Relaxed structures: I4/mmm In(101) on P63/mcm Y5Si3(10-10)

12 cells of In(101) on 2 of Y5Si3(10-10), with [010] along [0001]; the film is strained by −2.4% and −3.6% in the plane and +4.8% along its normal. The learned potential PET-MAD placed the film on the substrate, for up to three pairs of terminations. DFT then relaxed up to 6 Å on each side of the interface, with the rest of the substrate held and the rest of the film rigid, and the same atoms of each slab alone.

The interface (In60Si24Y40), relaxed in r2SCAN+rVV10:
124
Lattice="6.3778 0 0 0 16.8737 0 0 0 40.32" pbc="T T F"
Y 1.583 2.402 7.001
Y 4.789 6.036 7.003
Y 1.583 10.839 7.001
Y 4.789 14.473 7.003
Si 4.778 3.218 7.193
Si 1.592 5.213 7.198
Si 4.778 11.655 7.193
Si 1.592 13.65 7.198
Y 4.781 1.034 8.836
Y 1.592 7.401 8.838
Y 4.781 9.471 8.836
Y 1.592 15.837 8.838
Y 0.001 4.215 9.534
Y 3.19 4.219 9.532
Y 0.001 12.652 9.534
Y 3.19 12.656 9.532
Si 1.6 1.646 9.821
Si 4.784 6.79 9.824
Si 1.6 10.083 9.821
Si 4.784 15.227 9.824
Si 4.783 2.544 11.495
Si 1.594 5.892 11.496
Si 4.783 10.981 11.495
Si 1.594 14.329 11.496
Y 0 0 11.914
Y 3.189 0 11.914
Y 0 8.437 11.914
Y 3.189 8.437 11.914
Y 1.594 3.192 12.571
Y 4.783 5.245 12.571
Y 1.594 11.628 12.571
Y 4.783 13.682 12.571
Si 1.594 0.895 14.349
Y 4.783 2.165 14.349
Y 1.594 6.272 14.349
Si 4.783 7.542 14.349
Si 1.594 9.332 14.349
Y 4.783 10.602 14.349
Y 1.594 14.709 14.349
Si 4.783 15.979 14.349
Y 1.647 3.21 16.133
Y 4.832 5.232 16.136
Y 1.636 11.64 16.126
Y 4.828 13.676 16.128
Y 6.365 0.094 16.78
Y 3.18 8.356 16.777
Y 6.37 8.512 16.771
Y 3.178 16.796 16.77
Si 4.679 2.548 17.273
Si 1.503 5.894 17.271
Si 4.693 10.982 17.252
Si 1.494 14.336 17.253
Si 1.693 1.643 18.645
Si 4.878 6.804 18.648
Si 1.665 10.062 18.644
Si 4.851 15.262 18.649
Y 6.368 4.124 19.204
Y 3.179 4.324 19.217
Y 6.35 12.581 19.175
Y 3.162 12.747 19.169
Y 4.662 0.975 19.947
Y 1.506 7.472 19.934
Y 4.705 9.409 19.904
Y 1.482 15.92 19.908
In 1.573 2.152 21.301
In 4.759 6.292 21.308
In 1.578 10.657 21.274
In 4.769 14.675 21.285
In 1.541 5.076 22.049
In 4.694 11.752 21.986
In 1.526 13.579 21.988
In 4.751 3.371 22.056
In 6.319 8.507 22.629
In 3.161 8.502 22.67
In 3.041 16.774 22.661
In 6.272 16.861 22.681
In 3.075 4.176 24.622
In 6.29 4.236 24.62
In 1.218 12.6 24.706
In 4.416 12.63 24.748
In 4.551 1.442 24.887
In 1.425 6.964 24.869
In 1.347 1.544 25.022
In 4.587 6.827 25.032
In 5.878 9.935 25.134
In 2.747 15.247 25.149
In 2.689 10.005 25.154
In 5.936 15.238 25.151
In 2.531 1.621 27.818
In 5.72 1.621 27.818
In 0.937 4.433 27.818
In 4.126 4.433 27.818
In 2.531 7.245 27.818
In 5.72 7.245 27.818
In 0.937 10.058 27.818
In 4.126 10.058 27.818
In 2.531 12.87 27.818
In 5.72 12.87 27.818
In 0.937 15.682 27.818
In 4.126 15.682 27.818
In 0.937 2.576 30.608
In 4.126 2.576 30.608
In 2.532 5.388 30.608
In 5.721 5.388 30.608
In 0.937 8.201 30.608
In 4.126 8.201 30.608
In 2.532 11.013 30.608
In 5.721 11.013 30.608
In 0.937 13.825 30.608
In 4.126 13.825 30.608
In 2.532 16.637 30.608
In 5.721 16.637 30.608
In 0.937 0.73 33.396
In 4.126 0.73 33.396
In 2.532 3.542 33.396
In 5.721 3.542 33.396
In 0.937 6.354 33.396
In 4.126 6.354 33.396
In 2.532 9.166 33.396
In 5.721 9.166 33.396
In 0.937 11.979 33.396
In 4.126 11.979 33.396
In 2.532 14.791 33.396
In 5.721 14.791 33.396

The strained slab of I4/mmm In(101) alone (In60), relaxed in r2SCAN+rVV10:
60
Lattice="6.3778 0 0 0 16.8737 0 0 0 25.6" pbc="T T F"
In 2.694 0.322 7.292
In 5.883 0.323 7.29
In 1.099 3.136 7.296
In 4.287 3.134 7.293
In 2.667 5.948 7.295
In 5.855 5.944 7.296
In 1.07 8.756 7.295
In 4.26 8.759 7.294
In 2.666 11.569 7.294
In 5.856 11.569 7.297
In 1.083 14.383 7.289
In 4.272 14.382 7.289
In 1.074 1.291 10.049
In 2.655 15.355 10.048
In 5.843 15.354 10.047
In 4.263 1.292 10.05
In 2.662 4.104 10.051
In 5.85 4.104 10.052
In 1.065 6.916 10.051
In 4.253 6.92 10.052
In 2.655 9.731 10.051
In 5.845 9.731 10.053
In 1.058 12.545 10.05
In 4.247 12.543 10.051
In 2.657 2.254 12.8
In 5.846 2.254 12.8
In 1.062 5.067 12.8
In 4.251 5.067 12.8
In 2.657 7.879 12.8
In 5.846 7.879 12.8
In 1.062 10.691 12.8
In 4.251 10.691 12.8
In 2.657 13.503 12.8
In 5.846 13.503 12.8
In 1.062 16.316 12.8
In 4.251 16.316 12.8
In 2.657 0.397 15.589
In 5.846 0.397 15.589
In 1.062 3.209 15.589
In 4.251 3.209 15.589
In 2.657 6.022 15.589
In 5.846 6.022 15.589
In 1.062 8.834 15.589
In 4.251 8.834 15.589
In 2.657 11.646 15.589
In 5.846 11.646 15.589
In 1.062 14.459 15.589
In 4.251 14.459 15.589
In 1.062 1.363 18.377
In 4.251 1.363 18.377
In 2.657 4.175 18.377
In 5.846 4.175 18.377
In 1.062 6.988 18.377
In 4.251 6.988 18.377
In 2.657 9.8 18.377
In 5.846 9.8 18.377
In 1.062 12.612 18.377
In 4.251 12.612 18.377
In 2.657 15.425 18.377
In 5.846 15.425 18.377

The interface (In60Si24Y40), relaxed in r2SCAN+rVV10:
124
Lattice="6.3778 0 0 0 16.8737 0 0 0 40.32" pbc="T T F"
Si 4.792 2.404 7.068
Si 1.608 6.027 7.07
Si 4.792 10.841 7.068
Si 1.608 14.464 7.07
Y 3.188 0.005 7.478
Y 3.188 8.442 7.478
Y 6.377 8.428 7.478
Y 6.377 16.865 7.478
Y 1.579 3.236 7.908
Y 4.765 5.195 7.907
Y 1.579 11.673 7.908
Y 4.765 13.632 7.907
Si 1.591 0.955 9.835
Si 4.777 7.477 9.835
Si 1.591 9.392 9.835
Si 4.777 15.914 9.835
Y 4.781 2.166 9.868
Y 1.593 6.266 9.867
Y 4.781 10.603 9.868
Y 1.593 14.703 9.867
Y 1.59 3.198 11.622
Y 4.784 5.238 11.621
Y 1.59 11.635 11.622
Y 4.784 13.675 11.621
Y 0 0 12.277
Y 3.189 0 12.277
Y 0 8.437 12.277
Y 3.189 8.437 12.277
Si 4.783 2.557 12.72
Si 1.594 5.88 12.72
Si 4.783 10.993 12.72
Si 1.594 14.317 12.72
Si 1.594 1.662 14.269
Si 4.783 6.775 14.269
Si 1.594 10.099 14.269
Si 4.783 15.212 14.269
Y 0 4.218 14.712
Y 3.189 4.218 14.712
Y 0 12.655 14.712
Y 3.189 12.655 14.712
Y 4.783 1.029 15.379
Y 1.593 7.403 15.37
Y 4.782 9.472 15.369
Y 1.594 15.844 15.378
Y 1.594 2.066 17.139
Si 4.781 3.301 17.143
Si 1.593 5.124 17.133
Y 4.78 6.359 17.115
Y 1.591 10.516 17.114
Si 4.784 11.749 17.131
Si 1.591 13.573 17.14
Y 4.785 14.807 17.14
Y 1.587 7.378 19.038
Y 4.775 9.496 19.035
Y 4.787 1.063 19.099
Y 1.598 15.811 19.097
Y 3.188 4.225 19.567
Y 6.373 4.224 19.564
Y 3.184 12.65 19.559
Y 6.376 12.648 19.566
Si 4.78 6.755 19.829
Si 1.596 10.12 19.83
Si 1.589 1.711 19.874
Si 4.782 15.16 19.869
In 3.171 8.437 21.825
In 6.369 8.438 21.821
In 0.018 0.014 21.922
In 1.584 5.828 21.943
In 4.772 11.04 21.932
In 3.203 16.871 21.921
In 4.777 2.663 22.031
In 1.594 14.218 22.006
In 1.589 2.892 22.337
In 4.776 5.599 22.273
In 1.583 11.285 22.273
In 4.786 13.953 22.322
In 4.72 0.032 24.8
In 1.531 0.152 24.811
In 3.131 8.512 24.844
In 6.335 8.506 24.84
In 3.176 2.888 24.913
In 6.258 2.888 24.89
In 1.529 5.681 24.899
In 4.738 11.289 24.906
In 0.019 14.181 24.869
In 3.101 14.173 24.852
In 4.713 5.746 25.129
In 1.544 11.317 25.132
In 3.089 1.183 27.703
In 6.278 1.183 27.703
In 1.495 3.995 27.703
In 4.684 3.995 27.703
In 3.089 6.807 27.703
In 6.278 6.807 27.703
In 1.495 9.62 27.703
In 4.684 9.62 27.703
In 3.089 12.432 27.703
In 6.278 12.432 27.703
In 1.495 15.244 27.703
In 4.684 15.244 27.703
In 1.495 2.138 30.493
In 4.684 2.138 30.493
In 3.09 4.95 30.493
In 6.278 4.95 30.493
In 1.495 7.762 30.493
In 4.684 7.762 30.493
In 3.09 10.575 30.493
In 6.278 10.575 30.493
In 1.495 13.387 30.493
In 4.684 13.387 30.493
In 3.09 16.199 30.493
In 6.278 16.199 30.493
In 1.495 0.291 33.281
In 4.684 0.291 33.281
In 3.089 3.104 33.281
In 6.278 3.104 33.281
In 1.495 5.916 33.281
In 4.684 5.916 33.281
In 3.089 8.728 33.281
In 6.278 8.728 33.281
In 1.495 11.541 33.281
In 4.684 11.541 33.281
In 3.089 14.353 33.281
In 6.278 14.353 33.281

The interface (In60Si24Y40), relaxed in r2SCAN+rVV10:
124
Lattice="6.3778 0 0 0 16.8737 0 0 0 40.32" pbc="T T F"
Y 4.783 1.085 6.895
Y 1.597 7.353 6.893
Y 4.783 9.522 6.895
Y 1.597 15.79 6.893
Y 0.003 4.222 7.469
Y 3.196 4.218 7.462
Y 0.003 12.659 7.469
Y 3.196 12.655 7.462
Si 1.6 1.629 7.738
Si 4.782 6.803 7.743
Si 1.6 10.066 7.738
Si 4.782 15.24 7.743
Si 4.784 2.568 9.395
Si 1.601 5.871 9.396
Si 4.784 11.005 9.395
Si 1.601 14.307 9.396
Y 0.002 -0.001 9.836
Y 3.192 0.003 9.837
Y 0.002 8.436 9.836
Y 3.192 8.44 9.837
Y 1.594 3.181 10.493
Y 4.782 5.257 10.494
Y 1.594 11.618 10.493
Y 4.782 13.694 10.494
Si 1.594 0.895 12.266
Y 4.783 2.165 12.266
Y 1.594 6.272 12.266
Si 4.783 7.542 12.266
Si 1.594 9.332 12.266
Y 4.783 10.602 12.266
Y 1.594 14.709 12.266
Si 4.783 15.979 12.266
Y 1.594 3.192 14.044
Y 4.783 5.245 14.044
Y 1.594 11.628 14.044
Y 4.783 13.682 14.044
Y 0 0 14.702
Y 3.189 0 14.702
Y 0 8.437 14.702
Y 3.189 8.437 14.702
Si 4.785 2.554 15.122
Si 1.596 5.881 15.118
Si 4.783 10.994 15.114
Si 1.592 14.317 15.114
Si 1.59 1.65 16.776
Si 4.779 6.793 16.777
Si 1.596 10.088 16.777
Si 4.786 15.231 16.782
Y 0.004 4.226 17.105
Y 3.192 4.22 17.106
Y 3.188 12.657 17.1
Y 6.376 12.653 17.105
Y 4.796 1.039 17.724
Y 1.616 7.409 17.706
Y 4.771 9.479 17.702
Y 1.579 15.836 17.697
Si 4.787 3.246 19.41
Si 1.594 5.201 19.375
Si 4.782 11.688 19.378
Si 1.6 13.627 19.371
Y 1.65 2.291 19.708
Y 4.844 6.167 19.732
Y 1.548 10.735 19.738
Y 4.746 14.572 19.733
In 4.881 0.766 20.902
In 1.548 7.662 20.9
In 4.805 9.224 20.889
In 1.717 16.065 20.884
In 3.818 3.814 21.942
In 0.736 4.797 22.009
In 2.342 13.23 22.027
In 5.538 11.994 22.067
In 1.237 1.629 22.706
In 3.99 6.798 22.706
In 2.343 10.123 22.704
In 5.616 15.094 22.707
In 4.881 1.647 23.895
In 0.533 4.259 24.979
In 2.14 7.132 25.032
In 3.833 4.391 25.08
In 4.04 10.026 25.136
In 5.537 12.844 25.054
In 2.376 12.973 25.056
In 0.902 15.792 25.096
In 5.526 7.259 25.174
In 0.754 10.12 25.196
In 4.03 15.8 25.172
In 2.26 1.707 25.38
In 0.739 2.684 27.863
In 3.928 2.684 27.863
In 2.333 5.496 27.863
In 5.522 5.496 27.863
In 0.739 8.309 27.863
In 3.928 8.309 27.863
In 2.333 11.121 27.863
In 5.522 11.121 27.863
In 0.739 13.933 27.863
In 3.928 13.933 27.863
In 2.333 16.745 27.863
In 5.522 16.745 27.863
In 0.739 0.827 30.652
In 3.928 0.827 30.652
In 2.334 3.639 30.652
In 5.522 3.639 30.652
In 0.739 6.451 30.652
In 3.928 6.451 30.652
In 2.334 9.264 30.652
In 5.522 9.264 30.652
In 0.739 12.076 30.652
In 3.928 12.076 30.652
In 2.334 14.888 30.652
In 5.522 14.888 30.652
In 2.334 1.793 33.44
In 5.522 1.793 33.44
In 0.739 4.605 33.44
In 3.928 4.605 33.44
In 2.334 7.417 33.44
In 5.522 7.417 33.44
In 0.739 10.23 33.44
In 3.928 10.23 33.44
In 2.334 13.042 33.44
In 5.522 13.042 33.44
In 0.739 15.854 33.44
In 3.928 15.854 33.44
